Relaxed structures from a DFT study of a stack of MoSe2, WSe2 and MoSe2 (bottom to top) in AbA BcB CbC stacking; sites lettered from the bottom, anions in capitals, strained to a common lattice

They can include metastable forms, forms that only their symmetry keeps from distorting, and reference structures, such as a clean host or a free molecule. Many lattices were held, and may come from another functional.

A free-standing sheet (2 Mo, 6 Se and 1 W atoms), relaxed in r2SCAN+rVV10:
9
Lattice="2.8601 -1.6513 0 2.8601 1.6513 0 0 0 31" pbc="T T F"
Se 0 0 7.244
Mo 1.907 0 8.904
Se 0 0 10.566
Se 1.907 0 13.835
W 3.813 0 15.502
Se 1.907 0 17.171
Se 3.813 0 20.431
Mo 1.907 0 22.093
Se 3.813 0 23.753

A free-standing sheet (2 Mo, 6 Se and 1 W atoms), relaxed in rev-vdW-DF2:
9
Lattice="2.8541 -1.6478 0 2.8541 1.6478 0 0 0 31" pbc="T T F"
Se 0 0 7.281
Mo 1.903 0 8.959
Se 0 0 10.639
Se 1.903 0 13.812
W 3.805 0 15.5
Se 1.903 0 17.191
Se 3.805 0 20.36
Mo 1.903 0 22.04
Se 3.805 0 23.718

A free-standing sheet (2 Mo, 6 Se and 1 W atoms), relaxed in optB86b-vdW:
9
Lattice="2.8518 -1.6465 0 2.8518 1.6465 0 0 0 31" pbc="T T F"
Se 0 0 7.268
Mo 1.901 0 8.946
Se 0 0 10.626
Se 1.901 0 13.812
W 3.802 0 15.501
Se 1.901 0 17.192
Se 3.802 0 20.372
Mo 1.901 0 22.052
Se 3.802 0 23.73

A free-standing sheet (2 Mo, 6 Se and 1 W atoms), relaxed in LDA:
9
Lattice="2.812 -1.6235 0 2.812 1.6235 0 0 0 31" pbc="T T F"
Se 0 0 7.436
Mo 1.875 0 9.095
Se 0 0 10.76
Se 1.875 0 13.829
W 3.749 0 15.503
Se 1.875 0 17.18
Se 3.749 0 20.236
Mo 1.875 0 21.901
Se 3.749 0 23.561
